Relaxed surfaces of ScN6Zr6Sn2 (R-3m)

Miller indices refer to the conventional cell with roughly a = 3.2 Å, c = 70.6 Å. A slab's termination, or an adsorbate's site, needn't be the most stable one. Unless it was free, the lattice is the bulk crystal's, which may come from another functional.

A (0001) slab (6 N, 1 Sc, 2 Sn and 6 Zr atoms), relaxed in RPBE:
15
Lattice="3.2737 0 0 -1.6368 2.8351 0 0 0 35.7452" pbc="T T F"
Sn 0 0 7.33
Zr 1.637 0.945 9.976
N 0 1.89 11.24
Zr 0 0 12.555
N 1.637 0.945 13.913
Zr 0 1.89 15.256
N 0 0 16.551
Sc 1.637 0.945 17.873
N 0 1.89 19.194
Zr 0 0 20.489
N 1.637 0.945 21.833
Zr 0 1.89 23.191
N 0 0 24.505
Zr 1.637 0.945 25.769
Sn 0 1.89 28.416

A (0001) slab with O added as an adsorbate (24 N, 1 O, 4 Sc, 8 Sn and 24 Zr atoms), relaxed in RPBE with the first 32 atoms held:
61
Lattice="6.5473 0 0 -3.2737 5.6701 0 0 0 35.7452" pbc="T T F"
Sn 0 0 6.08
Sn 3.274 0 6.08
Sn -1.637 2.835 6.08
Sn 1.637 2.835 6.08
Zr 1.637 0.945 8.726
Zr 4.91 0.945 8.726
Zr 0 3.78 8.726
Zr 3.274 3.78 8.726
N 0 1.89 9.99
N 3.274 1.89 9.99
N -1.637 4.725 9.99
N 1.637 4.725 9.99
Zr 0 0 11.305
Zr 3.274 0 11.305
Zr -1.637 2.835 11.305
Zr 1.637 2.835 11.305
N 1.637 0.945 12.663
N 4.91 0.945 12.663
N 0 3.78 12.663
N 3.274 3.78 12.663
Zr 0 1.89 14.006
Zr 3.274 1.89 14.006
Zr -1.637 4.725 14.006
Zr 1.637 4.725 14.006
N 0 0 15.301
N 3.274 0 15.301
N -1.637 2.835 15.301
N 1.637 2.835 15.301
Sc 1.637 0.945 16.623
Sc 4.91 0.945 16.623
Sc 0 3.78 16.623
Sc 3.274 3.78 16.623
N -0.001 1.891 17.945
N 3.274 1.89 17.945
N -1.637 4.724 17.945
N 1.635 4.724 17.944
Zr 3.274 -0.001 19.244
Zr 1.637 2.836 19.244
Zr 4.909 2.834 19.239
Zr 3.273 5.67 19.241
N 1.639 0.946 20.592
N 4.909 0.944 20.587
N -0.001 3.779 20.585
N 3.272 3.779 20.587
Zr -0.005 1.891 21.946
Zr 3.276 1.891 21.948
Zr -1.638 4.72 21.946
Zr 1.634 4.724 21.953
N 1.627 2.831 23.244
N -0.008 5.663 23.244
N 0.018 0.011 23.255
N 4.909 2.834 23.272
Zr 4.913 0.918 24.524
Zr 1.662 0.959 24.534
Zr 0.006 3.784 24.548
Zr 3.251 3.796 24.524
Sn -0.004 1.874 27.003
Sn -1.653 4.73 27.003
Sn 3.352 1.935 27.063
Sn 1.655 4.735 27.586
O 0.373 0.215 28.265

A (0001) slab with O added as an adsorbate (24 N, 1 O, 4 Sc, 8 Sn and 24 Zr atoms), relaxed in RPBE with the first 32 atoms held:
61
Lattice="6.5473 0 0 -3.2737 5.6701 0 0 0 35.7452" pbc="T T F"
Sn 0 0 6.08
Sn 3.274 0 6.08
Sn -1.637 2.835 6.08
Sn 1.637 2.835 6.08
Zr 1.637 0.945 8.726
Zr 4.91 0.945 8.726
Zr 0 3.78 8.726
Zr 3.274 3.78 8.726
N 0 1.89 9.99
N 3.274 1.89 9.99
N -1.637 4.725 9.99
N 1.637 4.725 9.99
Zr 0 0 11.305
Zr 3.274 0 11.305
Zr -1.637 2.835 11.305
Zr 1.637 2.835 11.305
N 1.637 0.945 12.663
N 4.91 0.945 12.663
N 0 3.78 12.663
N 3.274 3.78 12.663
Zr 0 1.89 14.006
Zr 3.274 1.89 14.006
Zr -1.637 4.725 14.006
Zr 1.637 4.725 14.006
N 0 0 15.301
N 3.274 0 15.301
N -1.637 2.835 15.301
N 1.637 2.835 15.301
Sc 1.637 0.945 16.623
Sc 4.91 0.945 16.623
Sc 0 3.78 16.623
Sc 3.274 3.78 16.623
N 0 1.89 17.945
N 3.273 1.89 17.945
N -1.637 4.725 17.945
N 1.637 4.725 17.943
Zr -1.637 2.835 19.242
Zr 1.637 2.838 19.245
Zr 0.002 5.669 19.245
Zr 3.271 5.669 19.245
N 1.637 0.945 20.589
N 4.91 0.945 20.588
N 0 3.78 20.588
N 3.274 3.78 20.588
Zr -0.005 1.893 21.949
Zr 3.279 1.893 21.949
Zr -1.637 4.719 21.949
Zr 1.637 4.725 21.948
N 0.013 0.008 23.255
N 3.26 0.008 23.255
N -1.637 2.835 23.256
N 1.637 2.82 23.255
Zr 1.637 0.945 24.526
Zr 4.91 0.933 24.533
Zr 0.01 3.786 24.533
Zr 3.263 3.786 24.533
Sn -0.099 1.947 27.085
Sn 3.373 1.947 27.085
Sn -1.637 4.611 27.085
Sn 1.637 4.725 27.245
O 1.637 0.945 27.948

A (0001) slab (24 N, 4 Sc, 8 Sn and 24 Zr atoms), relaxed in RPBE with the first 32 atoms held:
60
Lattice="6.5473 0 0 -3.2737 5.6701 0 0 0 35.7452" pbc="T T F"
Sn 0 0 6.08
Sn 3.274 0 6.08
Sn -1.637 2.835 6.08
Sn 1.637 2.835 6.08
Zr 1.637 0.945 8.726
Zr 4.91 0.945 8.726
Zr 0 3.78 8.726
Zr 3.274 3.78 8.726
N 0 1.89 9.99
N 3.274 1.89 9.99
N -1.637 4.725 9.99
N 1.637 4.725 9.99
Zr 0 0 11.305
Zr 3.274 0 11.305
Zr -1.637 2.835 11.305
Zr 1.637 2.835 11.305
N 1.637 0.945 12.663
N 4.91 0.945 12.663
N 0 3.78 12.663
N 3.274 3.78 12.663
Zr 0 1.89 14.006
Zr 3.274 1.89 14.006
Zr -1.637 4.725 14.006
Zr 1.637 4.725 14.006
N 0 0 15.301
N 3.274 0 15.301
N -1.637 2.835 15.301
N 1.637 2.835 15.301
Sc 1.637 0.945 16.623
Sc 4.91 0.945 16.623
Sc 0 3.78 16.623
Sc 3.274 3.78 16.623
N 0 1.89 17.947
N 3.274 1.89 17.947
N -1.637 4.725 17.947
N 1.637 4.725 17.947
Zr 0 0 19.241
Zr 3.274 0 19.242
Zr -1.637 2.835 19.241
Zr 1.637 2.835 19.242
N 1.637 0.945 20.585
N 4.91 0.945 20.584
N 0.001 3.78 20.584
N 3.273 3.78 20.584
Zr -0.001 1.89 21.947
Zr 3.275 1.891 21.947
Zr -1.637 4.724 21.947
Zr 1.637 4.725 21.947
N 0.001 0 23.258
N 3.273 0 23.259
N -1.637 2.835 23.26
N 1.637 2.835 23.259
Zr 1.637 0.945 24.523
Zr 4.911 0.945 24.522
Zr 0 3.78 24.522
Zr 3.274 3.78 24.522
Sn 3.275 1.891 27.148
Sn 1.636 4.724 27.15
Sn 0 1.889 27.153
Sn -1.638 4.725 27.153
